Relaxed structures: Im-3m Li(110) on R-3m Bi2Te3(0001)

8 cells of Li(110) on 4 of Bi2Te3(0001), with [3-31] along [10-10]; the film is strained by +1.7% and −3.7% in the plane and +0.6% along its normal. The learned potential PET-MAD placed the film on the substrate, for up to three pairs of terminations. DFT then relaxed up to 6 Å on each side of the interface, with the rest of the substrate held and the rest of the film rigid, and the same atoms of each slab alone.

The interface (Bi24Li40Te36), relaxed in r2SCAN+rVV10:
100
Lattice="0 7.6092 0 -8.7864 0 0 0 0 53.76" pbc="T T F"
Te -8.779 0.005 6.629
Te -4.386 0.005 6.629
Te -6.583 3.81 6.629
Te -2.189 3.81 6.629
Bi -6.583 1.273 8.336
Bi -2.19 1.273 8.336
Bi -8.78 5.078 8.336
Bi -4.386 5.078 8.336
Te -8.783 2.54 10.401
Te -4.39 2.54 10.401
Te -6.586 6.345 10.401
Te -2.193 6.345 10.401
Bi -4.393 0 12.437
Bi 0 0 12.437
Bi -6.59 3.805 12.437
Bi -2.197 3.805 12.437
Te -6.59 1.268 14.156
Te -2.197 1.268 14.156
Te -4.393 5.073 14.156
Te 0 5.073 14.156
Te -4.393 2.536 17.168
Te 0 2.536 17.168
Te -6.59 6.341 17.168
Te -2.197 6.341 17.168
Bi -4.393 0 18.887
Bi 0 0 18.887
Bi -6.59 3.805 18.887
Bi -2.197 3.805 18.887
Te -6.59 1.268 20.926
Te -2.197 1.268 20.926
Te -4.393 5.073 20.926
Te 0 5.073 20.926
Bi -4.393 2.536 22.964
Bi 0 2.536 22.964
Bi -6.59 6.341 22.964
Bi -2.197 6.341 22.964
Te -4.393 0 24.683
Te 0 0 24.683
Te -6.59 3.805 24.683
Te -2.197 3.805 24.683
Te -6.59 1.268 27.696
Te -2.197 1.268 27.696
Te -4.393 5.073 27.696
Te 0 5.073 27.696
Bi -4.393 2.536 29.415
Bi 0 2.536 29.415
Bi -6.59 6.341 29.415
Bi -2.197 6.341 29.415
Te -0.034 0.01 31.435
Te -6.544 3.775 31.442
Te -4.436 7.586 31.47
Te -2.123 3.776 31.58
Li -8.702 5.115 32.598
Bi -4.678 5.215 33.339
Bi -1.93 1.354 33.453
Bi -7.323 1.248 33.844
Bi -7.25 5.983 34.945
Te -4.357 2.735 35.476
Li -1.428 3.864 35.52
Te -2.337 6.508 35.531
Li -4.915 7.588 35.666
Li -0.195 0.553 36.191
Li -2.876 1.206 37.323
Li -3.94 4.961 37.253
Li -6.324 2.26 37.478
Li -7.177 5.547 37.757
Te -0.425 2.759 37.943
Te -5.104 7.388 38.495
Li -0.93 1.134 40.134
Li -2.297 3.684 40.051
Li -4.672 1.941 40.23
Li -7.651 3.17 40.21
Li -5.385 5.045 40.223
Li -6.861 0.01 40.446
Li -0.294 5.715 40.411
Li -3.217 6.878 40.362
Li -8.345 0.577 42.739
Li -2.854 1.528 42.739
Li -6.149 2.479 42.739
Li -0.657 3.43 42.739
Li -3.952 4.382 42.739
Li -7.247 5.333 42.739
Li -1.756 6.284 42.739
Li -5.051 7.235 42.739
Li -6.702 0.093 45.165
Li -1.21 1.044 45.165
Li -4.505 1.996 45.165
Li -7.8 2.947 45.165
Li -2.308 3.898 45.165
Li -5.603 4.849 45.165
Li -0.112 5.8 45.165
Li -3.407 6.751 45.165
Li -8.351 0.58 47.536
Li -2.86 1.531 47.536
Li -6.155 2.482 47.536
Li -0.663 3.434 47.536
Li -3.958 4.385 47.536
Li -7.253 5.336 47.536
Li -1.761 6.287 47.536
Li -5.056 7.238 47.536

The strained slab of Im-3m Li(110) alone (Li40), relaxed in r2SCAN+rVV10:
40
Lattice="0 7.6092 0 -8.7864 0 0 0 0 23.04" pbc="T T F"
Li -0.071 0.657 6.727
Li -3.366 1.609 6.727
Li -6.661 2.56 6.727
Li -1.17 3.511 6.727
Li -4.465 4.462 6.727
Li -7.76 5.413 6.727
Li -2.268 6.364 6.727
Li -5.563 7.315 6.727
Li -7.207 0.173 9.096
Li -1.715 1.124 9.096
Li -5.01 2.075 9.096
Li -8.305 3.027 9.096
Li -2.814 3.978 9.096
Li -6.109 4.929 9.096
Li -0.617 5.88 9.096
Li -3.912 6.831 9.096
Li -0.066 0.653 11.517
Li -3.36 1.605 11.517
Li -6.655 2.556 11.517
Li -1.164 3.507 11.517
Li -4.459 4.458 11.517
Li -7.754 5.409 11.517
Li -2.262 6.36 11.517
Li -5.557 7.311 11.517
Li -7.208 0.17 13.942
Li -1.717 1.121 13.942
Li -5.011 2.072 13.942
Li -8.306 3.023 13.942
Li -2.815 3.974 13.942
Li -6.11 4.926 13.942
Li -0.618 5.877 13.942
Li -3.913 6.828 13.942
Li -0.071 0.657 16.313
Li -3.366 1.608 16.313
Li -6.661 2.559 16.313
Li -1.17 3.51 16.313
Li -4.464 4.461 16.313
Li -7.759 5.412 16.313
Li -2.268 6.364 16.313
Li -5.563 7.315 16.313
